Relaxed surfaces of Mg2Nb3Y2B12 (P-6m2)

Miller indices refer to the conventional cell with roughly a = 3.1 Å, c = 48.3 Å. A slab's termination, or an adsorbate's site, needn't be the most stable one. Unless it was free, the lattice is the bulk crystal's, which may come from another functional.

A (0001) slab (24 B, 4 Mg, 6 Nb and 4 Y atoms), relaxed in RPBE with the first 33 atoms held:
38
Lattice="3.1415 0 0 -1.5708 2.7206 0 0 0 61.2828" pbc="T T F"
Nb 0 0 11.123
B 1.571 0.907 12.807
B 0 1.814 12.806
Y 0 0 14.796
B 1.571 0.907 16.785
B 0 1.814 16.785
Nb 0 0 18.463
B 1.571 0.907 20.143
B 0 1.814 20.143
Y 0 0 22.138
B 1.571 0.907 24.123
B 0 1.814 24.123
Nb 0 0 25.799
B 1.571 0.907 27.5
B 0 1.814 27.5
Mg 0 0 29.33
B 1.571 0.907 31.16
B 0 1.814 31.16
Nb 0 0 32.861
B 1.571 0.907 34.536
B 0 1.814 34.536
Y 0 0 36.522
B 1.571 0.907 38.517
B 0 1.814 38.517
Nb 0 0 40.197
B 1.571 0.907 41.875
B 0 1.814 41.875
Y 0 0 43.864
B 1.571 0.907 45.853
B 0 1.814 45.854
Nb 0 0 47.537
B 1.571 0.907 49.223
B 0 1.814 49.229
Mg 0 0 7.593
B 1.571 0.907 9.432
B 0 1.814 9.432
Mg 0 0 51.048
Mg 0 1.814 53.778

A (0001) slab with H added as an adsorbate (72 B, 1 H, 12 Mg, 18 Nb and 12 Y atoms), relaxed in RPBE with the first 108 atoms held:
115
Lattice="0 5.4413 0 -4.7123 2.7206 0 0 0 61.2828" pbc="T T F"
Mg 0 0 6.343
Mg -1.571 2.721 6.343
Mg -3.142 5.441 6.343
B -1.571 0.907 8.182
B -3.142 1.814 8.182
B 0 1.814 8.182
B -3.142 3.628 8.182
B 0 3.628 8.182
B -1.571 4.534 8.182
Nb 0 0 9.873
Nb -1.571 2.721 9.873
Nb -3.142 5.441 9.873
B -1.571 0.907 11.557
B -3.142 1.814 11.556
B 0 1.814 11.556
B -3.142 3.628 11.557
B 0 3.628 11.557
B -1.571 4.534 11.556
Y 0 0 13.546
Y -1.571 2.721 13.546
Y -3.142 5.441 13.546
B -1.571 0.907 15.535
B -3.142 1.814 15.535
B 0 1.814 15.535
B -3.142 3.628 15.535
B 0 3.628 15.535
B -1.571 4.534 15.535
Nb 0 0 17.213
Nb -1.571 2.721 17.213
Nb -3.142 5.441 17.213
B -1.571 0.907 18.893
B -3.142 1.814 18.893
B 0 1.814 18.893
B -3.142 3.628 18.893
B 0 3.628 18.893
B -1.571 4.534 18.893
Y 0 0 20.888
Y -1.571 2.721 20.888
Y -3.142 5.441 20.888
B -1.571 0.907 22.873
B -3.142 1.814 22.873
B 0 1.814 22.873
B -3.142 3.628 22.873
B 0 3.628 22.873
B -1.571 4.534 22.873
Nb 0 0 24.549
Nb -1.571 2.721 24.549
Nb -3.142 5.441 24.549
B -1.571 0.907 26.25
B -3.142 1.814 26.25
B 0 1.814 26.25
B -3.142 3.628 26.25
B 0 3.628 26.25
B -1.571 4.534 26.25
Mg 0 0 28.08
Mg -1.571 2.721 28.08
Mg -3.142 5.441 28.08
B -1.571 0.907 29.91
B -3.142 1.814 29.91
B 0 1.814 29.91
B -3.142 3.628 29.91
B 0 3.628 29.91
B -1.571 4.534 29.91
Nb 0 0 31.611
Nb -1.571 2.721 31.611
Nb -3.142 5.441 31.611
B -1.571 0.907 33.286
B -3.142 1.814 33.286
B 0 1.814 33.286
B -3.142 3.628 33.286
B 0 3.628 33.286
B -1.571 4.534 33.286
Y 0 0 35.272
Y -1.571 2.721 35.272
Y -3.142 5.441 35.272
B -1.571 0.907 37.267
B -3.142 1.814 37.267
B 0 1.814 37.267
B -3.142 3.628 37.267
B 0 3.628 37.267
B -1.571 4.534 37.267
Nb 0 0 38.947
Nb -1.571 2.721 38.947
Nb -3.142 5.441 38.947
B -1.571 0.907 40.625
B -3.142 1.814 40.625
B 0 1.814 40.625
B -3.142 3.628 40.625
B 0 3.628 40.625
B -1.571 4.534 40.625
Y 0 0 42.614
Y -1.571 2.721 42.614
Y -3.142 5.441 42.614
B -1.571 0.907 44.603
B -3.142 1.814 44.604
B 0 1.814 44.604
B -3.142 3.628 44.603
B 0 3.628 44.603
B -1.571 4.534 44.604
Nb 0 0 46.287
Nb -1.571 2.721 46.287
Nb -3.142 5.441 46.287
B -1.571 0.907 47.973
B -3.142 1.814 47.979
B 0 1.814 47.979
B -3.142 3.628 47.973
B 0 3.628 47.973
B -1.571 4.534 47.979
Mg -0.004 0.002 49.791
Mg -1.571 2.716 49.791
Mg -3.138 5.443 49.791
Mg -3.136 1.811 52.481
Mg -0.005 1.811 52.481
Mg -1.571 4.541 52.481
H -1.571 0.907 53.287

A (0001) slab with H added as an adsorbate (72 B, 1 H, 12 Mg, 18 Nb and 12 Y atoms), relaxed in RPBE with the first 105 atoms held:
115
Lattice="0 5.4413 0 -4.7123 2.7206 0 0 0 61.2828" pbc="T T F"
Mg -3.142 1.814 6.255
Mg 0 1.814 6.255
Mg -1.571 4.534 6.255
Mg 0 0 8.985
Mg -1.571 2.721 8.985
Mg -3.142 5.441 8.985
B -1.571 0.907 10.81
B -3.142 1.814 10.803
B 0 1.814 10.803
B -3.142 3.628 10.81
B 0 3.628 10.81
B -1.571 4.534 10.803
Nb 0 0 12.496
Nb -1.571 2.721 12.496
Nb -3.142 5.441 12.496
B -1.571 0.907 14.18
B -3.142 1.814 14.179
B 0 1.814 14.179
B -3.142 3.628 14.18
B 0 3.628 14.18
B -1.571 4.534 14.179
Y 0 0 16.169
Y -1.571 2.721 16.169
Y -3.142 5.441 16.169
B -1.571 0.907 18.158
B -3.142 1.814 18.158
B 0 1.814 18.158
B -3.142 3.628 18.158
B 0 3.628 18.158
B -1.571 4.534 18.158
Nb 0 0 19.836
Nb -1.571 2.721 19.836
Nb -3.142 5.441 19.836
B -1.571 0.907 21.516
B -3.142 1.814 21.516
B 0 1.814 21.516
B -3.142 3.628 21.516
B 0 3.628 21.516
B -1.571 4.534 21.516
Y 0 0 23.511
Y -1.571 2.721 23.511
Y -3.142 5.441 23.511
B -1.571 0.907 25.496
B -3.142 1.814 25.496
B 0 1.814 25.496
B -3.142 3.628 25.496
B 0 3.628 25.496
B -1.571 4.534 25.496
Nb 0 0 27.172
Nb -1.571 2.721 27.172
Nb -3.142 5.441 27.172
B -1.571 0.907 28.873
B -3.142 1.814 28.873
B 0 1.814 28.873
B -3.142 3.628 28.873
B 0 3.628 28.873
B -1.571 4.534 28.873
Mg 0 0 30.703
Mg -1.571 2.721 30.703
Mg -3.142 5.441 30.703
B -1.571 0.907 32.533
B -3.142 1.814 32.533
B 0 1.814 32.533
B -3.142 3.628 32.533
B 0 3.628 32.533
B -1.571 4.534 32.533
Nb 0 0 34.233
Nb -1.571 2.721 34.233
Nb -3.142 5.441 34.233
B -1.571 0.907 35.909
B -3.142 1.814 35.909
B 0 1.814 35.909
B -3.142 3.628 35.909
B 0 3.628 35.909
B -1.571 4.534 35.909
Y 0 0 37.895
Y -1.571 2.721 37.895
Y -3.142 5.441 37.895
B -1.571 0.907 39.89
B -3.142 1.814 39.89
B 0 1.814 39.89
B -3.142 3.628 39.89
B 0 3.628 39.89
B -1.571 4.534 39.89
Nb 0 0 41.57
Nb -1.571 2.721 41.57
Nb -3.142 5.441 41.57
B -1.571 0.907 43.248
B -3.142 1.814 43.248
B 0 1.814 43.248
B -3.142 3.628 43.248
B 0 3.628 43.248
B -1.571 4.534 43.248
Y 0 0 45.237
Y -1.571 2.721 45.237
Y -3.142 5.441 45.237
B -1.571 0.907 47.226
B -3.142 1.814 47.227
B 0 1.814 47.227
B -3.142 3.628 47.226
B 0 3.628 47.226
B -1.571 4.534 47.227
Nb 0 0 48.91
Nb -1.571 2.721 48.91
Nb -3.142 5.441 48.91
B -3.14 1.813 50.59
B -3.135 3.63 50.603
B -0.003 3.629 50.602
B -4.711 4.534 50.59
B -1.569 4.533 50.579
B -1.569 6.341 50.603
Mg -1.563 2.758 52.455
Mg -3.097 5.415 52.461
Mg -0.029 5.416 52.455
H -1.557 4.526 53.44

A (0001) slab with CH3 added as an adsorbate (72 B, 1 C, 3 H, 12 Mg, 18 Nb and 12 Y atoms), relaxed in RPBE with the first 108 atoms held:
118
Lattice="0 5.4413 0 -4.7123 2.7206 0 0 0 61.2828" pbc="T T F"
Mg 0 0 6.343
Mg -1.571 2.721 6.343
Mg -3.142 5.441 6.343
B -1.571 0.907 8.182
B -3.142 1.814 8.182
B 0 1.814 8.182
B -3.142 3.628 8.182
B 0 3.628 8.182
B -1.571 4.534 8.182
Nb 0 0 9.873
Nb -1.571 2.721 9.873
Nb -3.142 5.441 9.873
B -1.571 0.907 11.557
B -3.142 1.814 11.556
B 0 1.814 11.556
B -3.142 3.628 11.557
B 0 3.628 11.557
B -1.571 4.534 11.556
Y 0 0 13.546
Y -1.571 2.721 13.546
Y -3.142 5.441 13.546
B -1.571 0.907 15.535
B -3.142 1.814 15.535
B 0 1.814 15.535
B -3.142 3.628 15.535
B 0 3.628 15.535
B -1.571 4.534 15.535
Nb 0 0 17.213
Nb -1.571 2.721 17.213
Nb -3.142 5.441 17.213
B -1.571 0.907 18.893
B -3.142 1.814 18.893
B 0 1.814 18.893
B -3.142 3.628 18.893
B 0 3.628 18.893
B -1.571 4.534 18.893
Y 0 0 20.888
Y -1.571 2.721 20.888
Y -3.142 5.441 20.888
B -1.571 0.907 22.873
B -3.142 1.814 22.873
B 0 1.814 22.873
B -3.142 3.628 22.873
B 0 3.628 22.873
B -1.571 4.534 22.873
Nb 0 0 24.549
Nb -1.571 2.721 24.549
Nb -3.142 5.441 24.549
B -1.571 0.907 26.25
B -3.142 1.814 26.25
B 0 1.814 26.25
B -3.142 3.628 26.25
B 0 3.628 26.25
B -1.571 4.534 26.25
Mg 0 0 28.08
Mg -1.571 2.721 28.08
Mg -3.142 5.441 28.08
B -1.571 0.907 29.91
B -3.142 1.814 29.91
B 0 1.814 29.91
B -3.142 3.628 29.91
B 0 3.628 29.91
B -1.571 4.534 29.91
Nb 0 0 31.611
Nb -1.571 2.721 31.611
Nb -3.142 5.441 31.611
B -1.571 0.907 33.286
B -3.142 1.814 33.286
B 0 1.814 33.286
B -3.142 3.628 33.286
B 0 3.628 33.286
B -1.571 4.534 33.286
Y 0 0 35.272
Y -1.571 2.721 35.272
Y -3.142 5.441 35.272
B -1.571 0.907 37.267
B -3.142 1.814 37.267
B 0 1.814 37.267
B -3.142 3.628 37.267
B 0 3.628 37.267
B -1.571 4.534 37.267
Nb 0 0 38.947
Nb -1.571 2.721 38.947
Nb -3.142 5.441 38.947
B -1.571 0.907 40.625
B -3.142 1.814 40.625
B 0 1.814 40.625
B -3.142 3.628 40.625
B 0 3.628 40.625
B -1.571 4.534 40.625
Y 0 0 42.614
Y -1.571 2.721 42.614
Y -3.142 5.441 42.614
B -1.571 0.907 44.603
B -3.142 1.814 44.604
B 0 1.814 44.604
B -3.142 3.628 44.603
B 0 3.628 44.603
B -1.571 4.534 44.604
Nb 0 0 46.287
Nb -1.571 2.721 46.287
Nb -3.142 5.441 46.287
B -1.571 0.907 47.973
B -3.142 1.814 47.979
B 0 1.814 47.979
B -3.142 3.628 47.973
B 0 3.628 47.973
B -1.571 4.534 47.979
Mg -0.008 0.005 49.785
Mg -1.571 2.711 49.785
Mg -3.133 5.446 49.785
Mg -3.1 1.79 52.485
Mg -0.041 1.791 52.485
Mg -1.571 4.582 52.485
C -1.57 0.908 54.239
H -2.441 1.412 54.702
H -0.697 1.41 54.702
H -1.571 5.342 54.702

A (0001) slab with CH3 added as an adsorbate (72 B, 1 C, 3 H, 12 Mg, 18 Nb and 12 Y atoms), relaxed in RPBE with the first 105 atoms held:
118
Lattice="0 5.4413 0 -4.7123 2.7206 0 0 0 61.2828" pbc="T T F"
Mg -3.142 1.814 6.255
Mg 0 1.814 6.255
Mg -1.571 4.534 6.255
Mg 0 0 8.985
Mg -1.571 2.721 8.985
Mg -3.142 5.441 8.985
B -1.571 0.907 10.81
B -3.142 1.814 10.803
B 0 1.814 10.803
B -3.142 3.628 10.81
B 0 3.628 10.81
B -1.571 4.534 10.803
Nb 0 0 12.496
Nb -1.571 2.721 12.496
Nb -3.142 5.441 12.496
B -1.571 0.907 14.18
B -3.142 1.814 14.179
B 0 1.814 14.179
B -3.142 3.628 14.18
B 0 3.628 14.18
B -1.571 4.534 14.179
Y 0 0 16.169
Y -1.571 2.721 16.169
Y -3.142 5.441 16.169
B -1.571 0.907 18.158
B -3.142 1.814 18.158
B 0 1.814 18.158
B -3.142 3.628 18.158
B 0 3.628 18.158
B -1.571 4.534 18.158
Nb 0 0 19.836
Nb -1.571 2.721 19.836
Nb -3.142 5.441 19.836
B -1.571 0.907 21.516
B -3.142 1.814 21.516
B 0 1.814 21.516
B -3.142 3.628 21.516
B 0 3.628 21.516
B -1.571 4.534 21.516
Y 0 0 23.511
Y -1.571 2.721 23.511
Y -3.142 5.441 23.511
B -1.571 0.907 25.496
B -3.142 1.814 25.496
B 0 1.814 25.496
B -3.142 3.628 25.496
B 0 3.628 25.496
B -1.571 4.534 25.496
Nb 0 0 27.172
Nb -1.571 2.721 27.172
Nb -3.142 5.441 27.172
B -1.571 0.907 28.873
B -3.142 1.814 28.873
B 0 1.814 28.873
B -3.142 3.628 28.873
B 0 3.628 28.873
B -1.571 4.534 28.873
Mg 0 0 30.703
Mg -1.571 2.721 30.703
Mg -3.142 5.441 30.703
B -1.571 0.907 32.533
B -3.142 1.814 32.533
B 0 1.814 32.533
B -3.142 3.628 32.533
B 0 3.628 32.533
B -1.571 4.534 32.533
Nb 0 0 34.233
Nb -1.571 2.721 34.233
Nb -3.142 5.441 34.233
B -1.571 0.907 35.909
B -3.142 1.814 35.909
B 0 1.814 35.909
B -3.142 3.628 35.909
B 0 3.628 35.909
B -1.571 4.534 35.909
Y 0 0 37.895
Y -1.571 2.721 37.895
Y -3.142 5.441 37.895
B -1.571 0.907 39.89
B -3.142 1.814 39.89
B 0 1.814 39.89
B -3.142 3.628 39.89
B 0 3.628 39.89
B -1.571 4.534 39.89
Nb 0 0 41.57
Nb -1.571 2.721 41.57
Nb -3.142 5.441 41.57
B -1.571 0.907 43.248
B -3.142 1.814 43.248
B 0 1.814 43.248
B -3.142 3.628 43.248
B 0 3.628 43.248
B -1.571 4.534 43.248
Y 0 0 45.237
Y -1.571 2.721 45.237
Y -3.142 5.441 45.237
B -1.571 0.907 47.226
B -3.142 1.814 47.227
B 0 1.814 47.227
B -3.142 3.628 47.226
B 0 3.628 47.226
B -1.571 4.534 47.227
Nb 0 0 48.91
Nb -1.571 2.721 48.91
Nb -3.142 5.441 48.91
B -3.141 1.814 50.586
B 0 1.814 50.586
B -3.136 3.63 50.601
B -0.005 3.631 50.601
B -1.57 4.534 50.593
B -1.571 6.342 50.601
Mg -1.57 2.784 52.424
Mg -3.085 5.409 52.424
Mg -0.055 5.409 52.424
C -1.564 4.53 54.212
H -1.564 3.528 54.684
H -2.433 5.032 54.683
H -0.695 5.032 54.684

A (0001) slab with CH3 added as an adsorbate (72 B, 1 C, 3 H, 12 Mg, 18 Nb and 12 Y atoms), relaxed in RPBE with the first 105 atoms held:
118
Lattice="0 5.4413 0 -4.7123 2.7206 0 0 0 61.2828" pbc="T T F"
Mg -3.142 1.814 6.255
Mg 0 1.814 6.255
Mg -1.571 4.534 6.255
Mg 0 0 8.985
Mg -1.571 2.721 8.985
Mg -3.142 5.441 8.985
B -1.571 0.907 10.81
B -3.142 1.814 10.803
B 0 1.814 10.803
B -3.142 3.628 10.81
B 0 3.628 10.81
B -1.571 4.534 10.803
Nb 0 0 12.496
Nb -1.571 2.721 12.496
Nb -3.142 5.441 12.496
B -1.571 0.907 14.18
B -3.142 1.814 14.179
B 0 1.814 14.179
B -3.142 3.628 14.18
B 0 3.628 14.18
B -1.571 4.534 14.179
Y 0 0 16.169
Y -1.571 2.721 16.169
Y -3.142 5.441 16.169
B -1.571 0.907 18.158
B -3.142 1.814 18.158
B 0 1.814 18.158
B -3.142 3.628 18.158
B 0 3.628 18.158
B -1.571 4.534 18.158
Nb 0 0 19.836
Nb -1.571 2.721 19.836
Nb -3.142 5.441 19.836
B -1.571 0.907 21.516
B -3.142 1.814 21.516
B 0 1.814 21.516
B -3.142 3.628 21.516
B 0 3.628 21.516
B -1.571 4.534 21.516
Y 0 0 23.511
Y -1.571 2.721 23.511
Y -3.142 5.441 23.511
B -1.571 0.907 25.496
B -3.142 1.814 25.496
B 0 1.814 25.496
B -3.142 3.628 25.496
B 0 3.628 25.496
B -1.571 4.534 25.496
Nb 0 0 27.172
Nb -1.571 2.721 27.172
Nb -3.142 5.441 27.172
B -1.571 0.907 28.873
B -3.142 1.814 28.873
B 0 1.814 28.873
B -3.142 3.628 28.873
B 0 3.628 28.873
B -1.571 4.534 28.873
Mg 0 0 30.703
Mg -1.571 2.721 30.703
Mg -3.142 5.441 30.703
B -1.571 0.907 32.533
B -3.142 1.814 32.533
B 0 1.814 32.533
B -3.142 3.628 32.533
B 0 3.628 32.533
B -1.571 4.534 32.533
Nb 0 0 34.233
Nb -1.571 2.721 34.233
Nb -3.142 5.441 34.233
B -1.571 0.907 35.909
B -3.142 1.814 35.909
B 0 1.814 35.909
B -3.142 3.628 35.909
B 0 3.628 35.909
B -1.571 4.534 35.909
Y 0 0 37.895
Y -1.571 2.721 37.895
Y -3.142 5.441 37.895
B -1.571 0.907 39.89
B -3.142 1.814 39.89
B 0 1.814 39.89
B -3.142 3.628 39.89
B 0 3.628 39.89
B -1.571 4.534 39.89
Nb 0 0 41.57
Nb -1.571 2.721 41.57
Nb -3.142 5.441 41.57
B -1.571 0.907 43.248
B -3.142 1.814 43.248
B 0 1.814 43.248
B -3.142 3.628 43.248
B 0 3.628 43.248
B -1.571 4.534 43.248
Y 0 0 45.237
Y -1.571 2.721 45.237
Y -3.142 5.441 45.237
B -1.571 0.907 47.226
B -3.142 1.814 47.227
B 0 1.814 47.227
B -3.142 3.628 47.226
B 0 3.628 47.226
B -1.571 4.534 47.227
Nb 0 0 48.91
Nb -1.571 2.721 48.91
Nb -3.142 5.441 48.91
B -0.004 1.815 50.6
B -3.138 3.625 50.6
B -0.01 3.631 50.597
B -1.563 4.528 50.597
B -1.567 6.345 50.59
B -3.147 7.257 50.59
Mg -1.547 2.762 52.444
Mg -3.136 5.45 52.355
Mg -0.041 5.37 52.441
C -0.815 4.04 54.284
H -0.295 3.172 54.733
H -1.827 4.064 54.732
H -0.306 4.913 54.739

A (0001) slab with CH3 added as an adsorbate (72 B, 1 C, 3 H, 12 Mg, 18 Nb and 12 Y atoms), relaxed in RPBE with the first 105 atoms held:
118
Lattice="0 5.4413 0 -4.7123 2.7206 0 0 0 61.2828" pbc="T T F"
Mg -3.142 1.814 6.255
Mg 0 1.814 6.255
Mg -1.571 4.534 6.255
Mg 0 0 8.985
Mg -1.571 2.721 8.985
Mg -3.142 5.441 8.985
B -1.571 0.907 10.81
B -3.142 1.814 10.803
B 0 1.814 10.803
B -3.142 3.628 10.81
B 0 3.628 10.81
B -1.571 4.534 10.803
Nb 0 0 12.496
Nb -1.571 2.721 12.496
Nb -3.142 5.441 12.496
B -1.571 0.907 14.18
B -3.142 1.814 14.179
B 0 1.814 14.179
B -3.142 3.628 14.18
B 0 3.628 14.18
B -1.571 4.534 14.179
Y 0 0 16.169
Y -1.571 2.721 16.169
Y -3.142 5.441 16.169
B -1.571 0.907 18.158
B -3.142 1.814 18.158
B 0 1.814 18.158
B -3.142 3.628 18.158
B 0 3.628 18.158
B -1.571 4.534 18.158
Nb 0 0 19.836
Nb -1.571 2.721 19.836
Nb -3.142 5.441 19.836
B -1.571 0.907 21.516
B -3.142 1.814 21.516
B 0 1.814 21.516
B -3.142 3.628 21.516
B 0 3.628 21.516
B -1.571 4.534 21.516
Y 0 0 23.511
Y -1.571 2.721 23.511
Y -3.142 5.441 23.511
B -1.571 0.907 25.496
B -3.142 1.814 25.496
B 0 1.814 25.496
B -3.142 3.628 25.496
B 0 3.628 25.496
B -1.571 4.534 25.496
Nb 0 0 27.172
Nb -1.571 2.721 27.172
Nb -3.142 5.441 27.172
B -1.571 0.907 28.873
B -3.142 1.814 28.873
B 0 1.814 28.873
B -3.142 3.628 28.873
B 0 3.628 28.873
B -1.571 4.534 28.873
Mg 0 0 30.703
Mg -1.571 2.721 30.703
Mg -3.142 5.441 30.703
B -1.571 0.907 32.533
B -3.142 1.814 32.533
B 0 1.814 32.533
B -3.142 3.628 32.533
B 0 3.628 32.533
B -1.571 4.534 32.533
Nb 0 0 34.233
Nb -1.571 2.721 34.233
Nb -3.142 5.441 34.233
B -1.571 0.907 35.909
B -3.142 1.814 35.909
B 0 1.814 35.909
B -3.142 3.628 35.909
B 0 3.628 35.909
B -1.571 4.534 35.909
Y 0 0 37.895
Y -1.571 2.721 37.895
Y -3.142 5.441 37.895
B -1.571 0.907 39.89
B -3.142 1.814 39.89
B 0 1.814 39.89
B -3.142 3.628 39.89
B 0 3.628 39.89
B -1.571 4.534 39.89
Nb 0 0 41.57
Nb -1.571 2.721 41.57
Nb -3.142 5.441 41.57
B -1.571 0.907 43.248
B -3.142 1.814 43.248
B 0 1.814 43.248
B -3.142 3.628 43.248
B 0 3.628 43.248
B -1.571 4.534 43.248
Y 0 0 45.237
Y -1.571 2.721 45.237
Y -3.142 5.441 45.237
B -1.571 0.907 47.226
B -3.142 1.814 47.227
B 0 1.814 47.227
B -3.142 3.628 47.226
B 0 3.628 47.226
B -1.571 4.534 47.227
Nb 0 0 48.91
Nb -1.571 2.721 48.91
Nb -3.142 5.441 48.91
B -1.563 0.902 50.597
B -3.149 1.818 50.599
B 0 1.805 50.599
B -3.149 3.623 50.597
B 0 3.636 50.597
B -1.563 4.539 50.599
Mg 0 0 52.397
Mg -1.571 2.721 52.364
Mg -3.142 5.441 52.364
C 0 0 54.593
H -0.891 0.515 54.981
H -3.821 3.235 54.981
H 0 4.412 54.981
